Relaxed structures from a DFT study of the reaction O-H* + HfCl4 → O-HfCl3* + HCl (first ligand exchange) on hydroxylated α-Al2O3(0001), with 15.3 bridging OH per nm²

They can include metastable forms and reference structures, such as a clean host or a free molecule. Learned potentials proposed many of the starting structures, and made any amorphous part.

A slab (Al49Cl3H20HfO84), relaxed in r2SCAN+rVV10 with the first 35 atoms held:
157
Lattice="12.5758 0 0 -6.2879 10.891 0 0 0 22.5" pbc="T T F"
Al 0.001 0 6
Al 8.085 1.556 6
Al 3.594 3.112 6
Al -0.897 4.668 6
Al 7.187 6.224 6
Al 2.696 7.78 6
Al -1.796 9.335 6
O 11.002 0.59 6.137
O 1.299 1.069 6.137
O 3.871 1.453 6.137
O 6.511 2.146 6.137
O 9.383 2.625 6.137
O -0.621 3.009 6.137
O 2.019 3.702 6.137
O 4.892 4.181 6.137
O 7.464 4.565 6.137
O -2.472 5.258 6.137
O 0.401 5.737 6.137
O 2.972 6.121 6.137
O 5.612 6.814 6.137
O -4.091 7.293 6.137
O -1.519 7.677 6.137
O 1.121 8.369 6.137
O 3.994 8.848 6.137
O 6.565 9.233 6.137
O -3.37 9.925 6.137
O -0.498 10.404 6.137
O 2.074 10.788 6.137
Al 5.39 1.038 7.002
Al 0.899 2.594 7.002
Al 8.984 4.149 7.002
Al 4.492 5.705 7.002
Al 0.001 7.261 7.002
Al -4.49 8.817 7.002
Al 3.594 10.373 7.002
Al 2.695 0.517 7.281
Al 10.78 2.075 7.282
Al 6.291 3.63 7.281
Al 1.796 5.187 7.278
Al -2.695 6.742 7.281
Al 5.393 8.299 7.281
Al 0.899 9.857 7.28
O 4.28 0.066 8.284
O 6.789 0.559 8.282
O 9.599 0.933 8.278
O -0.214 1.623 8.282
O 2.299 2.116 8.275
O 5.109 2.49 8.279
O 7.869 3.175 8.282
O 10.382 3.666 8.278
O 0.613 4.049 8.283
O 3.376 4.733 8.28
O 5.888 5.224 8.278
O 8.699 5.597 8.278
O -1.116 6.292 8.279
O 1.4 6.787 8.279
O 4.205 7.154 8.278
O 6.971 7.845 8.275
O -3.09 8.338 8.276
O -0.284 8.715 8.284
O 2.477 9.403 8.28
O 4.994 9.896 8.277
O -4.772 10.268 8.275
Al 3.599 3.106 9.136
Al 2.697 7.787 9.144
Al 8.09 1.556 9.157
Al -0.911 4.666 9.157
Al 7.188 6.222 9.152
Al -1.803 9.336 9.155
Al -6.281 10.888 9.158
Al 5.394 1.032 9.619
Al 0.891 2.58 9.609
Al 8.977 4.147 9.621
Al 4.501 5.708 9.606
Al -0.012 7.282 9.6
Al -4.492 8.816 9.612
Al 3.603 10.382 9.614
O 3.821 8.739 10.45
O 8.367 0.126 10.46
O 11.193 0.486 10.469
O 1.12 0.958 10.46
O 3.867 1.673 10.46
O 6.692 2.032 10.475
O 9.202 2.521 10.474
O -0.6 3.244 10.481
O 2.206 3.596 10.451
O 4.691 4.077 10.478
O 7.449 4.782 10.463
O -2.281 5.134 10.464
O 0.204 5.659 10.454
O 2.963 6.339 10.461
O 5.801 6.706 10.45
O 8.295 7.179 10.453
O -1.523 7.898 10.47
O 1.309 8.251 10.484
O 6.572 9.46 10.461
O -3.18 9.811 10.463
O -0.671 10.287 10.48
Al 1.765 5.186 11.257
Al 2.7 0.504 11.408
Al 10.792 2.082 11.41
Al 6.289 3.627 11.41
Al -2.723 6.719 11.377
Al 5.42 8.306 11.402
Al 0.924 9.86 11.383
Al -0.014 0.023 11.733
Al 8.068 1.581 11.733
Al 3.576 3.106 11.697
Al 7.146 6.238 11.726
Al 2.75 7.82 11.716
Al -1.81 9.335 11.723
Al -0.878 4.689 11.757
O 4.26 7.324 12.521
O 6.937 0.428 12.608
O 9.607 1.111 12.577
O -0.414 1.542 12.627
O 2.424 2.02 12.552
O 5.093 2.67 12.576
O 7.647 3.095 12.631
O -2.002 3.558 12.625
O 0.687 4.398 12.645
O 3.162 4.694 12.627
O 5.987 5.122 12.584
O 8.672 5.742 12.551
O -1.415 6.186 12.607
O 6.78 7.768 12.614
O -2.966 8.222 12.581
H 7.543 8.37 12.644
O -0.257 8.809 12.617
O 2.287 9.329 12.6
O 5.135 9.787 12.588
O -4.762 10.445 12.575
O -2.208 10.853 12.624
H 4.816 0.594 12.672
H 0.348 2.14 12.687
H 8.381 3.731 12.672
H 3.96 5.269 12.658
O 1.639 6.731 12.713
H 3.033 9.951 12.661
H 0.851 7.302 12.796
H -0.843 6.912 12.861
H 7.311 0.175 13.456
H 9.779 1.339 13.491
H 2.553 1.891 13.497
H 5.254 2.846 13.503
H -1.648 3.306 13.482
H 6.241 4.925 13.489
H 8.89 5.919 13.466
H 4.372 7.311 13.477
H -2.731 7.999 13.484
H -0.155 9.169 13.503
H 5.42 9.506 13.461
H -4.598 10.669 13.492
Hf 1.684 5.075 14.227
Cl 3.652 6.052 15.313
Cl 1.733 3.014 15.448
Cl 0.032 6.286 15.432

A slab (Al49Cl3H20HfO84), relaxed in r2SCAN+rVV10 with the first 35 atoms held:
157
Lattice="12.5758 0 0 -6.2879 10.891 0 0 0 22.5" pbc="T T F"
Al 0.001 0 6
Al 8.085 1.556 6
Al 3.594 3.112 6
Al -0.897 4.668 6
Al 7.187 6.224 6
Al 2.696 7.78 6
Al -1.796 9.335 6
O 11.002 0.59 6.137
O 1.299 1.069 6.137
O 3.871 1.453 6.137
O 6.511 2.146 6.137
O 9.383 2.625 6.137
O -0.621 3.009 6.137
O 2.019 3.702 6.137
O 4.892 4.181 6.137
O 7.464 4.565 6.137
O -2.472 5.258 6.137
O 0.401 5.737 6.137
O 2.972 6.121 6.137
O 5.612 6.814 6.137
O -4.091 7.293 6.137
O -1.519 7.677 6.137
O 1.121 8.369 6.137
O 3.994 8.848 6.137
O 6.565 9.233 6.137
O -3.37 9.925 6.137
O -0.498 10.404 6.137
O 2.074 10.789 6.137
Al 5.391 1.038 7.002
Al 0.899 2.594 7.002
Al 8.984 4.149 7.002
Al 4.492 5.705 7.002
Al 0.001 7.261 7.002
Al -4.491 8.817 7.002
Al 3.594 10.373 7.002
Al 2.695 0.517 7.282
Al 10.778 2.072 7.281
Al 6.291 3.63 7.279
Al 1.798 5.189 7.278
Al -2.695 6.745 7.28
Al 5.391 8.299 7.282
Al 0.899 9.854 7.282
O 4.277 0.066 8.282
O 6.789 0.558 8.28
O 9.599 0.933 8.282
O -0.218 1.622 8.286
O 2.294 2.115 8.28
O 5.109 2.489 8.277
O 7.87 3.176 8.282
O 10.382 3.665 8.277
O 0.611 4.042 8.281
O 3.38 4.73 8.276
O 5.893 5.225 8.277
O 8.7 5.598 8.277
O -1.114 6.289 8.274
O 1.401 6.783 8.279
O 4.21 7.156 8.275
O 6.972 7.846 8.277
O -3.093 8.34 8.275
O -0.284 8.713 8.279
O 2.477 9.403 8.28
O 4.991 9.897 8.282
O -4.776 10.27 8.278
Al 3.599 3.108 9.138
Al -0.908 4.666 9.136
Al 8.086 1.552 9.154
Al 7.193 6.227 9.153
Al 2.702 7.789 9.159
Al -1.8 9.335 9.158
Al -6.287 10.887 9.154
Al 5.39 1.03 9.616
Al 0.891 2.581 9.61
Al 8.975 4.146 9.614
Al 4.511 5.708 9.599
Al -0.008 7.276 9.604
Al -4.493 8.819 9.615
Al 3.591 10.372 9.623
O 0.21 5.625 10.444
O 2.985 6.337 10.437
O 8.361 0.12 10.473
O 11.181 0.485 10.489
O 1.103 0.959 10.468
O 3.863 1.677 10.456
O 6.693 2.035 10.466
O 9.2 2.52 10.476
O -0.614 3.227 10.492
O 2.205 3.605 10.458
O 4.7 4.078 10.475
O 7.46 4.787 10.466
O -2.285 5.141 10.451
O 5.806 6.705 10.452
O 8.302 7.186 10.461
O -1.527 7.899 10.454
O 1.307 8.242 10.472
O 3.801 8.74 10.465
O 6.56 9.457 10.464
O -3.188 9.814 10.469
O -0.681 10.292 10.47
Al 1.806 5.219 11.254
Al 2.693 0.515 11.411
Al 10.767 2.074 11.416
Al 6.297 3.632 11.403
Al -2.696 6.739 11.384
Al 5.382 8.296 11.395
Al 0.904 9.841 11.404
Al 12.568 0.005 11.723
Al 8.049 1.57 11.724
Al 3.6 3.1 11.703
Al -0.912 4.693 11.7
Al 7.163 6.249 11.724
Al -1.815 9.354 11.734
Al 2.655 7.766 11.763
O 2.419 2.038 12.538
O 4.23 7.327 12.52
O 6.927 0.437 12.605
O 9.58 1.136 12.623
O -0.384 1.559 12.609
O 5.122 2.653 12.564
O 7.66 3.1 12.625
O -2.018 3.579 12.613
H 8.394 3.737 12.643
O 0.674 4.255 12.641
O 6.011 5.125 12.588
O 8.702 5.761 12.563
O -1.313 6.204 12.578
O 1.606 6.554 12.626
H -0.606 6.867 12.643
O 6.765 7.769 12.618
O -2.94 8.214 12.607
O -0.271 8.85 12.559
O 2.254 9.296 12.635
O 5.141 9.787 12.619
O -4.763 10.439 12.578
O -2.23 10.874 12.622
H 4.803 0.603 12.681
H 0.814 3.282 12.668
O 3.209 4.631 12.667
H 3.992 5.225 12.655
H 7.52 8.38 12.653
H 3.024 9.885 12.696
H 5.482 9.437 13.446
H 7.266 0.162 13.46
H -0.643 1.427 13.522
H 9.586 1.501 13.509
H 2.485 1.949 13.495
H 5.267 2.834 13.493
H -1.762 3.487 13.533
H 6.289 4.905 13.48
H 8.868 6.01 13.473
H 4.375 7.33 13.47
H -2.585 7.955 13.462
H -0.075 8.966 13.489
H -4.544 10.639 13.488
Hf 1.739 5.39 14.218
Cl 1.704 3.189 15.323
Cl 3.651 6.237 15.391
Cl 0.013 6.406 15.491
